Relaxed structures from a DFT study of these cases:
- MoO2Cl2 adsorbed on a full inhibitor layer of 3-hexyne (bound by hexyne → C6H9* + ½ H2; 3.4 per nm²) on bare Co(0001)
- MoO2Cl2 adsorbed on a full inhibitor layer of 3-hexyne (bound by hexyne → C6H9* + ½ H2; 3.4 per nm²), less one molecule per cell, on bare Co(0001)
- the reaction MoO2Cl2 → MoO2Cl* + Cl* at a full inhibitor layer of 3-hexyne (bound by hexyne → C6H9* + ½ H2; 3.4 per nm²), less one molecule per cell, on bare Co(0001)

They can include metastable forms and reference structures, such as a clean host or a free molecule. Learned potentials proposed many of the starting structures, and made any amorphous part.

A slab (C24Co112H36, net moment 197.8 μB), relaxed in r2SCAN+rVV10 with the first 56 atoms held:
172
Lattice="13.0347 0 0 -6.5174 11.2884 0 0 0 25" pbc="T T F"
Co 3.724 0.537 6
Co 10.242 0.537 6
Co -0.466 1.344 6
Co 6.052 1.344 6
Co 1.862 2.15 6
Co 8.38 2.15 6
Co 4.19 2.957 6
Co 10.707 2.957 6
Co 0 3.763 6
Co 6.517 3.763 6
Co 2.328 4.569 6
Co 8.845 4.569 6
Co -1.862 5.375 6
Co 4.655 5.375 6
Co 0.465 6.182 6
Co 6.983 6.182 6
Co -3.724 6.988 6
Co 2.793 6.988 6
Co -1.397 7.794 6
Co 5.121 7.794 6
Co 0.931 8.601 6
Co 7.448 8.601 6
Co -3.259 9.407 6
Co 3.259 9.407 6
Co -0.931 10.213 6
Co 5.586 10.213 6
Co -5.121 11.02 6
Co 1.397 11.02 6
Co 5.121 0.269 8.001
Co 11.638 0.269 8.001
Co 0.931 1.075 8.001
Co 7.448 1.075 8.001
Co 3.259 1.881 8.001
Co 9.776 1.881 8.001
Co -0.931 2.688 8.001
Co 5.586 2.688 8.001
Co 1.397 3.494 8.001
Co 7.914 3.494 8.001
Co 3.724 4.3 8.001
Co 10.242 4.3 8.001
Co -0.465 5.107 8.001
Co 6.052 5.107 8.001
Co 1.862 5.913 8.001
Co 8.38 5.913 8.001
Co -2.328 6.719 8.001
Co 4.19 6.719 8.001
Co 0 7.526 8.001
Co 6.517 7.526 8.001
Co -4.19 8.332 8.001
Co 2.328 8.332 8.001
Co -1.862 9.138 8.001
Co 4.655 9.138 8.001
Co 0.466 9.945 8.001
Co 6.983 9.945 8.001
Co -3.724 10.751 8.001
Co 2.793 10.751 8.001
Co 3.726 0.547 10.048
Co -0.453 1.341 10.045
Co 6.057 1.35 10.035
Co -1.844 5.376 10.047
Co -3.728 6.985 10.025
Co -1.39 7.807 10.024
Co -3.262 9.414 10.033
Co -0.93 10.221 10.036
Co -5.117 11.025 10.048
Co 1.411 11.023 10.044
Co 10.236 0.544 10.097
Co 1.868 2.153 10.068
Co 8.4 2.162 10.082
Co 10.695 2.937 10.056
Co 4.182 2.967 10.076
Co -0.001 3.788 10.051
Co 6.527 3.771 10.073
Co 2.339 4.575 10.079
Co 8.84 4.573 10.064
Co 4.654 5.35 10.073
Co 0.465 6.188 10.09
Co 6.973 6.185 10.107
Co 2.79 7.003 10.059
Co 5.137 7.795 10.077
Co 0.943 8.609 10.074
Co 7.434 8.583 10.057
Co 3.263 9.406 10.1
Co 5.574 10.209 10.064
Co 7.448 1.095 11.949
Co -0.932 2.682 11.922
Co 10.273 4.296 11.931
Co -2.336 6.747 11.918
Co 4.198 6.722 11.933
Co -4.176 8.346 11.935
Co -1.874 9.157 11.949
Co 7.009 9.935 11.937
Co 5.135 0.261 11.964
Co 11.713 0.262 12.015
Co 0.949 1.067 12.027
Co 3.324 1.827 12.035
Co 5.604 2.65 11.951
Co 1.341 3.494 12.005
Co 1.882 5.91 12.028
Co 8.465 5.931 12.03
Co -0.066 7.613 12.019
Co 0.447 9.983 11.964
Co -3.714 10.742 11.959
Co 9.77 1.91 12.114
Co 7.898 3.551 12.073
Co 3.72 4.289 12.114
Co -0.502 5.11 12.084
Co 6.01 5.072 12.079
Co 6.509 7.551 12.11
Co 2.277 8.283 12.096
Co 4.628 9.177 12.08
Co 2.717 10.709 12.072
C 10.238 0.504 13.428
C 0.429 6.207 13.426
C 1.91 2.108 13.485
C 2.686 3.253 13.463
C 7.056 6.189 13.472
C 1.299 7.281 13.537
C 4.232 10.506 13.538
C 7.527 4.892 13.555
C -0.436 5.343 14.139
C 9.962 1.677 14.168
C 3.442 4.194 14.194
C 6.668 7.371 14.151
H -1.08 2.508 14.336
H 2.915 5.099 14.497
H -1.921 6.866 14.503
H -4.361 8.095 14.482
H 0.585 0.858 14.643
H 8.977 1.726 14.627
H 0.019 4.453 14.574
H 5.682 7.328 14.612
H 5.081 2.906 14.73
H 7.433 9.325 14.7
H 0.541 9.706 14.722
H -3.687 11.041 14.663
C 1.492 1.455 14.793
H 8.895 3.828 14.761
H -2.494 5.233 14.805
C 7.895 4.243 14.881
C -1.626 5.886 14.893
C 1.587 7.816 14.928
C 7.657 8.267 14.856
H 4.552 8.866 14.88
C 4.531 9.955 14.926
C 11.068 2.334 14.953
H 7.244 3.379 15.043
H 2.574 8.276 14.958
C 4.559 3.787 15.111
H 5.283 4.595 15.216
H 5.553 10.255 15.184
H -0.472 8.393 15.31
C 2.592 0.562 15.361
H 10.76 3.29 15.375
C 0.529 8.823 15.37
H 3.511 1.126 15.53
H 1.237 2.245 15.512
H 1.602 6.971 15.629
H 2.537 10.381 15.671
H 11.386 1.702 15.793
H 7.657 8.084 15.938
H -1.398 5.998 15.962
H 8.598 5.966 15.991
C 3.566 10.401 16.025
H 4.172 3.553 16.111
C 7.882 5.151 16.104
H 2.274 0.117 16.307
H 6.9 5.594 16.281
H 10.291 0.125 16.365
H 0.705 9.146 16.399
H 3.643 9.736 16.888
H 8.159 4.578 16.991

A slab (C24Cl2Co112H36MoO2, net moment 197.8 μB), relaxed in r2SCAN+rVV10 with the first 56 atoms held:
177
Lattice="13.0347 0 0 -6.5174 11.2884 0 0 0 22.5" pbc="T T F"
Co 3.724 0.537 6
Co 10.242 0.537 6
Co -0.466 1.344 6
Co 6.052 1.344 6
Co 1.862 2.15 6
Co 8.38 2.15 6
Co 4.19 2.957 6
Co 10.707 2.957 6
Co 0 3.763 6
Co 6.517 3.763 6
Co 2.328 4.569 6
Co 8.845 4.569 6
Co -1.862 5.375 6
Co 4.655 5.375 6
Co 0.465 6.182 6
Co 6.983 6.182 6
Co -3.724 6.988 6
Co 2.793 6.988 6
Co -1.397 7.794 6
Co 5.121 7.794 6
Co 0.931 8.601 6
Co 7.448 8.601 6
Co -3.259 9.407 6
Co 3.259 9.407 6
Co -0.931 10.213 6
Co 5.586 10.213 6
Co -5.121 11.02 6
Co 1.397 11.02 6
Co 5.121 0.269 8.001
Co 11.638 0.269 8.001
Co 0.931 1.075 8.001
Co 7.448 1.075 8.001
Co 3.259 1.881 8.001
Co 9.776 1.881 8.001
Co -0.931 2.688 8.001
Co 5.586 2.688 8.001
Co 1.397 3.494 8.001
Co 7.914 3.494 8.001
Co 3.724 4.3 8.001
Co 10.242 4.3 8.001
Co -0.465 5.107 8.001
Co 6.052 5.107 8.001
Co 1.862 5.913 8.001
Co 8.38 5.913 8.001
Co -2.328 6.719 8.001
Co 4.19 6.719 8.001
Co 0 7.526 8.001
Co 6.517 7.526 8.001
Co -4.19 8.332 8.001
Co 2.328 8.332 8.001
Co -1.862 9.138 8.001
Co 4.655 9.138 8.001
Co 0.466 9.945 8.001
Co 6.983 9.945 8.001
Co -3.724 10.751 8.001
Co 2.793 10.751 8.001
Co 3.705 0.539 10.02
Co -0.454 1.342 10.037
Co 6.072 1.346 10.046
Co 10.701 2.95 10.041
Co -1.843 5.377 10.039
Co -3.73 6.99 10.036
Co 2.791 6.999 10.042
Co -1.387 7.81 10.029
Co 10.244 0.544 10.076
Co 8.395 2.148 10.099
Co 1.863 2.155 10.064
Co 4.179 2.962 10.065
Co 0.004 3.794 10.05
Co 6.536 3.765 10.062
Co 2.342 4.566 10.062
Co 8.84 4.578 10.065
Co 4.651 5.346 10.062
Co 0.463 6.195 10.067
Co 6.97 6.184 10.097
Co 5.134 7.8 10.081
Co 0.946 8.631 10.083
Co 7.445 8.579 10.061
Co -3.259 9.417 10.065
Co 3.273 9.409 10.086
Co -0.916 10.209 10.061
Co 5.576 10.203 10.063
Co -5.115 11.02 10.062
Co 1.395 11.031 10.08
Co 5.082 0.288 11.929
Co -0.925 2.698 11.913
Co 5.569 2.676 11.929
Co 10.262 4.306 11.924
Co -2.332 6.719 11.906
Co 4.2 6.712 11.924
Co 6.991 9.93 11.933
Co 11.725 0.268 12.008
Co 0.942 1.069 12.018
Co 3.302 1.836 12.042
Co 1.344 3.481 12.004
Co 1.884 5.888 11.978
Co 8.43 5.952 12.05
Co -0.028 7.575 12.005
Co -4.191 8.321 11.994
Co 2.301 8.27 12.047
Co -1.854 9.124 11.982
Co 2.75 10.732 12.029
Co -3.729 10.756 12.022
Co 7.445 1.155 12.06
Co 9.808 1.933 12.06
Co 7.911 3.587 12.075
Co 3.694 4.293 12.116
Co -0.496 5.117 12.079
Co 6 5.061 12.052
Co 6.488 7.552 12.1
Co 4.623 9.195 12.119
Co 0.466 9.956 12.078
C 10.267 0.567 13.399
C 1.891 2.117 13.507
C 2.693 3.233 13.498
C 0.454 6.209 13.451
C 6.881 6.165 13.475
C 1.426 7.176 13.507
C 7.506 4.937 13.567
C 4.192 10.55 13.558
Cl -3.171 9.382 13.896
Mo 5.937 0.132 14.084
O 7.143 1.41 14.06
C 10.046 1.769 14.11
C -0.465 5.377 14.127
C 6.326 7.286 14.147
O 0.302 9.908 14.12
C 3.392 4.247 14.188
H -0.951 2.475 14.277
H 5.275 7.161 14.417
H 2.775 5.088 14.499
H -1.853 6.984 14.494
H 0.477 0.901 14.582
H 9.062 1.874 14.551
H -0.061 4.463 14.554
H 5.19 3.176 14.691
H -2.558 5.382 14.711
H 2.287 8.71 14.69
C 1.443 1.386 14.763
H 8.891 3.885 14.768
C 2.039 7.659 14.805
H 7.062 9.218 14.826
H 2.155 0.569 14.916
C 11.172 2.399 14.878
C 7.884 4.284 14.888
C -1.649 5.97 14.852
H 2.994 7.132 14.932
H 7.255 3.407 15.043
H 4.49 8.987 15.01
C 4.419 10.073 14.988
C 4.571 3.987 15.075
H 8.159 7.88 15.093
C 7.11 8.161 15.093
H 10.916 3.398 15.228
H 5.191 4.879 15.16
H 5.403 10.44 15.301
H 2.352 10.436 15.602
H 11.428 1.799 15.763
Cl 4.609 0.537 15.935
H 0.725 3.104 15.901
H -1.456 6.032 15.931
H 0.216 7.987 15.915
C 1.385 2.242 16.021
C 1.169 7.472 16.04
C 3.365 10.543 15.995
H 4.248 3.706 16.085
C 7.857 5.17 16.127
H 8.571 5.99 16.051
H 6.723 8.059 16.112
H 0.973 6.415 16.233
H 10.014 0.303 16.258
H 2.376 2.609 16.283
H 6.871 5.598 16.308
H 1.014 1.649 16.859
H 1.67 7.89 16.916
H 3.441 9.958 16.914
H 8.125 4.571 17.001

A slab (C24Cl2Co112H36MoO2, net moment 197.7 μB), relaxed in r2SCAN+rVV10 with the first 56 atoms held:
177
Lattice="13.0347 0 0 -6.5174 11.2884 0 0 0 22.5" pbc="T T F"
Co 3.724 0.537 6
Co 10.242 0.537 6
Co -0.466 1.344 6
Co 6.052 1.344 6
Co 1.862 2.15 6
Co 8.38 2.15 6
Co 4.19 2.957 6
Co 10.707 2.957 6
Co 0 3.763 6
Co 6.517 3.763 6
Co 2.328 4.569 6
Co 8.845 4.569 6
Co -1.862 5.375 6
Co 4.655 5.375 6
Co 0.465 6.182 6
Co 6.983 6.182 6
Co -3.724 6.988 6
Co 2.793 6.988 6
Co -1.397 7.794 6
Co 5.121 7.794 6
Co 0.931 8.601 6
Co 7.448 8.601 6
Co -3.259 9.407 6
Co 3.259 9.407 6
Co -0.931 10.213 6
Co 5.586 10.213 6
Co -5.121 11.02 6
Co 1.397 11.02 6
Co 5.121 0.269 8.001
Co 11.638 0.269 8.001
Co 0.931 1.075 8.001
Co 7.448 1.075 8.001
Co 3.259 1.881 8.001
Co 9.776 1.881 8.001
Co -0.931 2.688 8.001
Co 5.586 2.688 8.001
Co 1.397 3.494 8.001
Co 7.914 3.494 8.001
Co 3.724 4.3 8.001
Co 10.242 4.3 8.001
Co -0.465 5.107 8.001
Co 6.052 5.107 8.001
Co 1.862 5.913 8.001
Co 8.38 5.913 8.001
Co -2.328 6.719 8.001
Co 4.19 6.719 8.001
Co 0 7.526 8.001
Co 6.517 7.526 8.001
Co -4.19 8.332 8.001
Co 2.328 8.332 8.001
Co -1.862 9.138 8.001
Co 4.655 9.138 8.001
Co 0.466 9.945 8.001
Co 6.983 9.945 8.001
Co -3.724 10.751 8.001
Co 2.793 10.751 8.001
Co 3.701 0.541 10.034
Co -0.453 1.336 10.041
Co 6.08 1.378 10.015
Co 10.7 2.944 10.043
Co 0.006 3.786 10.047
Co -1.84 5.368 10.035
Co -3.723 6.997 10.034
Co 2.79 6.997 10.039
Co -1.381 7.801 10.007
Co -3.266 9.425 10.047
Co -0.91 10.212 10.047
Co 10.24 0.542 10.082
Co 1.87 2.152 10.067
Co 8.398 2.161 10.088
Co 4.201 2.961 10.09
Co 6.531 3.775 10.1
Co 2.353 4.558 10.07
Co 8.84 4.583 10.067
Co 4.655 5.347 10.072
Co 0.468 6.184 10.062
Co 6.973 6.187 10.093
Co 5.132 7.8 10.074
Co 0.945 8.631 10.083
Co 7.447 8.588 10.066
Co 3.27 9.409 10.086
Co 5.576 10.206 10.068
Co -5.113 11.018 10.073
Co 1.397 11.026 10.07
Co 5.111 0.318 11.863
Co -0.933 2.692 11.912
Co 10.266 4.296 11.924
Co -2.325 6.712 11.895
Co 4.198 6.717 11.926
Co -1.876 9.101 11.94
Co 6.997 9.944 11.941
Co 11.71 0.272 12.021
Co 0.94 1.061 12.023
Co 7.446 1.109 11.984
Co 5.605 2.667 12.016
Co 1.338 3.481 12
Co 1.883 5.888 11.976
Co 8.447 5.958 12.042
Co -0.028 7.568 11.983
Co -4.188 8.323 11.988
Co 2.303 8.264 12.047
Co 2.731 10.717 12.041
Co 3.279 1.837 12.054
Co 9.78 1.927 12.07
Co 7.92 3.598 12.099
Co 3.703 4.285 12.14
Co -0.497 5.112 12.076
Co 6 5.088 12.078
Co 6.487 7.568 12.08
Co 4.621 9.197 12.107
Co 0.457 9.943 12.089
Co -3.703 10.746 12.066
C 10.227 0.558 13.409
C 0.439 6.223 13.446
C 1.88 2.148 13.52
C 2.638 3.293 13.529
C 6.976 6.243 13.464
C 1.413 7.187 13.505
C 7.506 4.97 13.574
O -2.941 9.503 13.56
C 4.186 10.55 13.556
Mo -1.467 10.597 14.021
Cl 6.384 1.489 14.125
C 9.934 1.746 14.121
C -0.502 5.41 14.118
C 6.523 7.414 14.129
O 0.033 9.727 14.129
C 3.304 4.319 14.226
H -1.098 2.536 14.301
H 2.703 5.208 14.391
H -1.889 7.037 14.428
H 0.341 1.044 14.536
H 5.512 7.336 14.531
H 8.946 1.793 14.572
H -0.122 4.495 14.565
H -4.551 8.153 14.65
C 1.342 1.436 14.75
H -2.596 5.441 14.687
H 2.174 8.748 14.721
H 7.245 9.396 14.652
H 8.802 3.863 14.839
C -1.687 6.031 14.818
C 2.019 7.676 14.806
H 1.969 0.555 14.909
C 11.023 2.438 14.895
C 7.844 4.372 14.931
H 3.02 7.23 14.886
C 7.436 8.345 14.887
H 4.465 8.959 14.975
C 4.421 10.047 14.976
H 4.771 3.099 15.238
H 10.73 3.437 15.215
H 7.121 3.588 15.155
H 5.176 4.819 15.163
C 4.359 4.104 15.272
H 5.418 10.384 15.281
H 2.371 10.467 15.613
H 11.29 1.872 15.799
H 0.774 3.201 15.902
H -1.501 6.124 15.895
H 8.627 6.139 15.938
C 1.334 2.271 16.023
H 0.232 7.844 16.008
H 7.303 8.224 15.969
C 3.389 10.52 16.004
Cl 4.159 0.008 16.08
C 7.9 5.343 16.104
C 1.214 7.373 16.061
H 1.078 6.298 16.2
H 10.079 0.263 16.307
H 2.352 2.52 16.321
H 3.919 4.258 16.265
H 6.931 5.808 16.289
H 0.878 1.703 16.837
H 1.732 7.765 16.939
H 3.443 9.899 16.901
H 8.189 4.802 17.007
